Relaxed surfaces of MnCu8 (I4/mmm)

Miller indices refer to the conventional cell with roughly a = 7.8 Å, c = 3.6 Å. A slab's termination, or an adsorbate's site, needn't be the most stable one. Unless it was free, the lattice is the bulk crystal's, which may come from another functional.

A (301) slab (64 Cu and 8 Mn atoms), relaxed in RPBE:
72
Lattice="7.8574 0 0 0 13.6092 0 0 0 20.7176" pbc="T T F"
Mn 3.929 3.812 7.076
Mn 0 10.617 7.076
Cu 0 1.536 7.154
Cu 2.613 1.519 7.215
Cu 5.244 1.519 7.215
Cu 1.29 3.8 7.203
Cu 6.567 3.8 7.203
Cu 0 6.061 7.206
Cu 2.595 6.078 7.165
Cu 5.262 6.078 7.165
Cu 1.315 8.324 7.215
Cu 3.929 8.341 7.154
Cu 6.542 8.324 7.215
Cu 2.638 10.605 7.203
Cu 5.219 10.605 7.203
Cu 1.333 12.883 7.165
Cu 3.929 12.865 7.206
Cu 6.524 12.883 7.165
Mn 0 0.007 9.259
Cu 2.632 0.004 9.312
Cu 5.225 0.004 9.312
Cu 1.316 2.282 9.296
Cu 3.929 2.276 9.297
Cu 6.541 2.282 9.296
Cu 0 4.547 9.31
Cu 2.613 4.533 9.299
Cu 5.244 4.533 9.299
Cu 1.296 6.809 9.312
Mn 3.929 6.812 9.259
Cu 6.561 6.809 9.312
Cu 0 9.081 9.297
Cu 2.613 9.087 9.296
Cu 5.245 9.087 9.296
Cu 1.315 11.338 9.299
Cu 6.542 11.338 9.299
Cu 3.929 11.351 9.31
Cu 1.316 0.742 11.422
Cu 3.929 0.748 11.421
Cu 6.541 0.742 11.422
Cu 2.632 3.02 11.405
Cu 5.225 3.02 11.405
Cu 1.315 5.296 11.419
Cu 3.929 5.282 11.407
Cu 6.542 5.296 11.419
Cu 2.613 7.546 11.422
Cu 5.245 7.546 11.422
Cu 0 7.553 11.421
Cu 1.296 9.825 11.405
Cu 6.561 9.825 11.405
Cu 0 12.087 11.407
Cu 2.613 12.1 11.419
Cu 5.244 12.1 11.419
Mn 0 3.017 11.459
Mn 3.929 9.822 11.459
Cu 2.613 1.505 13.503
Cu 5.244 1.505 13.503
Cu 3.929 3.768 13.511
Cu 2.638 6.028 13.515
Cu 5.219 6.028 13.515
Cu 1.315 8.31 13.503
Cu 6.542 8.31 13.503
Cu 0 10.573 13.511
Cu 1.29 12.833 13.515
Cu 6.567 12.833 13.515
Cu 0 1.488 13.564
Cu 1.333 3.751 13.553
Cu 6.524 3.751 13.553
Mn 0 6.016 13.642
Cu 3.929 8.292 13.564
Cu 2.595 10.555 13.553
Cu 5.262 10.555 13.553
Mn 3.929 12.821 13.642

A (301) slab with H added as an adsorbate (64 Cu, 1 H and 8 Mn atoms), relaxed in RPBE with the first 36 atoms held:
73
Lattice="7.8574 0 0 0 13.6092 0 0 0 20.7176" pbc="T T F"
Mn 3.929 3.812 5.826
Mn 0 10.617 5.826
Cu 0 1.536 5.904
Cu 2.595 6.078 5.915
Cu 5.262 6.078 5.915
Cu 3.929 8.341 5.904
Cu 1.333 12.883 5.915
Cu 6.524 12.883 5.915
Cu 2.613 1.519 5.965
Cu 5.244 1.519 5.965
Cu 1.29 3.8 5.953
Cu 6.567 3.8 5.953
Cu 0 6.061 5.956
Cu 1.315 8.324 5.965
Cu 6.542 8.324 5.965
Cu 2.638 10.605 5.953
Cu 5.219 10.605 5.953
Cu 3.929 12.865 5.956
Mn 0 0.007 8.009
Cu 1.316 2.282 8.046
Cu 3.929 2.276 8.047
Cu 6.541 2.282 8.046
Cu 2.613 4.533 8.049
Cu 5.244 4.533 8.049
Mn 3.929 6.812 8.009
Cu 0 9.081 8.047
Cu 2.613 9.087 8.046
Cu 5.245 9.087 8.046
Cu 1.315 11.338 8.049
Cu 6.542 11.338 8.049
Cu 2.632 0.004 8.062
Cu 5.225 0.004 8.062
Cu 0 4.547 8.06
Cu 1.296 6.809 8.062
Cu 6.561 6.809 8.062
Cu 3.929 11.351 8.06
Cu 3.929 0.751 10.143
Cu 3.929 5.29 10.149
Cu 0 12.094 10.145
Cu 1.331 0.753 10.185
Cu 6.526 0.753 10.185
Mn 0 3.018 10.206
Cu 2.635 3.012 10.17
Cu 5.222 3.012 10.17
Cu 1.316 5.301 10.163
Cu 6.542 5.301 10.163
Cu 0 7.561 10.169
Cu 2.611 7.557 10.169
Cu 5.247 7.557 10.169
Cu 1.298 9.835 10.15
Mn 3.929 9.833 10.208
Cu 6.56 9.835 10.15
Cu 2.617 12.111 10.173
Cu 5.24 12.111 10.173
Cu 3.929 3.823 12.248
Cu 1.279 12.834 12.249
Cu 6.578 12.834 12.249
Cu 0 1.502 12.307
Cu 2.616 1.529 12.309
Cu 5.241 1.529 12.309
Cu 1.329 3.77 12.295
Cu 6.528 3.77 12.295
Cu 2.634 6.055 12.256
Cu 5.224 6.055 12.256
Cu 1.318 8.331 12.252
Cu 3.929 8.311 12.316
Cu 6.54 8.331 12.252
Cu 0 10.578 12.258
Cu 2.6 10.576 12.303
Cu 5.257 10.576 12.303
Mn 0 6.038 12.386
Mn 3.929 12.854 12.396
H 3.929 0.92 13.294

A (301) slab with H added as an adsorbate (64 Cu, 1 H and 8 Mn atoms, net moment 0.2 μB), relaxed in RPBE with the first 36 atoms held:
73
Lattice="7.8574 0 0 0 13.6092 0 0 0 20.7176" pbc="T T F"
Mn 3.929 3.812 5.826
Mn 0 10.617 5.826
Cu 0 1.536 5.904
Cu 2.595 6.078 5.915
Cu 5.262 6.078 5.915
Cu 3.929 8.341 5.904
Cu 1.333 12.883 5.915
Cu 6.524 12.883 5.915
Cu 2.613 1.519 5.965
Cu 5.244 1.519 5.965
Cu 1.29 3.8 5.953
Cu 6.567 3.8 5.953
Cu 0 6.061 5.956
Cu 1.315 8.324 5.965
Cu 6.542 8.324 5.965
Cu 2.638 10.605 5.953
Cu 5.219 10.605 5.953
Cu 3.929 12.865 5.956
Mn 0 0.007 8.009
Cu 1.316 2.282 8.046
Cu 3.929 2.276 8.047
Cu 6.541 2.282 8.046
Cu 2.613 4.533 8.049
Cu 5.244 4.533 8.049
Mn 3.929 6.812 8.009
Cu 0 9.081 8.047
Cu 2.613 9.087 8.046
Cu 5.245 9.087 8.046
Cu 1.315 11.338 8.049
Cu 6.542 11.338 8.049
Cu 2.632 0.004 8.062
Cu 5.225 0.004 8.062
Cu 0 4.547 8.06
Cu 1.296 6.809 8.062
Cu 6.561 6.809 8.062
Cu 3.929 11.351 8.06
Cu 5.221 3.031 10.148
Cu 6.559 9.832 10.15
Cu 1.314 0.748 10.17
Cu 6.537 0.749 10.169
Cu 3.927 0.752 10.168
Cu 2.629 3.023 10.152
Mn 7.852 3.028 10.207
Cu 1.319 5.301 10.163
Cu 3.906 5.299 10.178
Cu 6.547 5.303 10.171
Cu 5.247 7.549 10.162
Cu 0.003 7.556 10.166
Cu 2.613 7.554 10.165
Cu 1.299 9.804 10.182
Mn 3.927 9.832 10.204
Cu 0.001 12.087 10.152
Cu 2.608 12.104 10.162
Cu 5.245 12.106 10.164
Cu 5.241 1.517 12.249
Cu 5.217 6.035 12.246
Cu 6.533 8.326 12.237
Cu 2.611 1.51 12.254
Cu 7.852 1.491 12.314
Cu 1.322 3.735 12.296
Cu 3.919 3.776 12.258
Cu 6.517 3.76 12.298
Cu 2.634 6.035 12.317
Cu 1.32 8.311 12.307
Cu 3.96 8.321 12.294
Cu 0.004 10.575 12.262
Cu 2.597 10.563 12.3
Cu 5.268 10.575 12.301
Cu 1.291 12.841 12.257
Cu 6.567 12.841 12.256
Mn 7.849 6.019 12.383
Mn 3.927 12.83 12.383
H 1.41 6.838 13.282

A (301) slab with H added as an adsorbate (64 Cu, 1 H and 8 Mn atoms), relaxed in RPBE with the first 36 atoms held:
73
Lattice="7.8574 0 0 0 13.6092 0 0 0 20.7176" pbc="T T F"
Mn 3.929 3.812 5.826
Mn 0 10.617 5.826
Cu 0 1.536 5.904
Cu 2.595 6.078 5.915
Cu 5.262 6.078 5.915
Cu 3.929 8.341 5.904
Cu 1.333 12.883 5.915
Cu 6.524 12.883 5.915
Cu 2.613 1.519 5.965
Cu 5.244 1.519 5.965
Cu 1.29 3.8 5.953
Cu 6.567 3.8 5.953
Cu 0 6.061 5.956
Cu 1.315 8.324 5.965
Cu 6.542 8.324 5.965
Cu 2.638 10.605 5.953
Cu 5.219 10.605 5.953
Cu 3.929 12.865 5.956
Mn 0 0.007 8.009
Cu 1.316 2.282 8.046
Cu 3.929 2.276 8.047
Cu 6.541 2.282 8.046
Cu 2.613 4.533 8.049
Cu 5.244 4.533 8.049
Mn 3.929 6.812 8.009
Cu 0 9.081 8.047
Cu 2.613 9.087 8.046
Cu 5.245 9.087 8.046
Cu 1.315 11.338 8.049
Cu 6.542 11.338 8.049
Cu 2.632 0.004 8.062
Cu 5.225 0.004 8.062
Cu 0 4.547 8.06
Cu 1.296 6.809 8.062
Cu 6.561 6.809 8.062
Cu 3.929 11.351 8.06
Cu 2.629 3.021 10.118
Cu 0.002 12.088 10.148
Cu 6.543 0.743 10.16
Cu 1.329 0.754 10.185
Cu 3.92 0.757 10.182
Mn 0.004 3.023 10.214
Cu 5.215 3.026 10.167
Cu 1.323 5.28 10.183
Cu 3.926 5.272 10.168
Cu 6.54 5.297 10.159
Cu 0.001 7.549 10.166
Cu 2.613 7.55 10.163
Cu 5.246 7.551 10.166
Cu 1.298 9.826 10.152
Mn 3.929 9.828 10.206
Cu 6.562 9.827 10.152
Cu 2.611 12.099 10.16
Cu 5.247 12.101 10.159
Cu 5.272 1.492 12.24
Cu 5.224 6.03 12.25
Cu 6.545 8.312 12.248
Cu 2.626 1.524 12.306
Cu 7.845 1.476 12.304
Cu 3.92 3.764 12.307
Cu 6.534 3.756 12.299
Cu 2.64 6.065 12.25
Cu 1.316 8.319 12.251
Cu 3.934 8.302 12.312
Cu 0.005 10.575 12.256
Cu 2.597 10.558 12.303
Cu 5.266 10.557 12.3
Cu 1.3 12.84 12.253
Cu 6.571 12.826 12.253
Cu 1.351 3.746 12.356
Mn 0.006 6.016 12.381
Mn 3.931 12.819 12.379
H 2.681 2.991 13.272
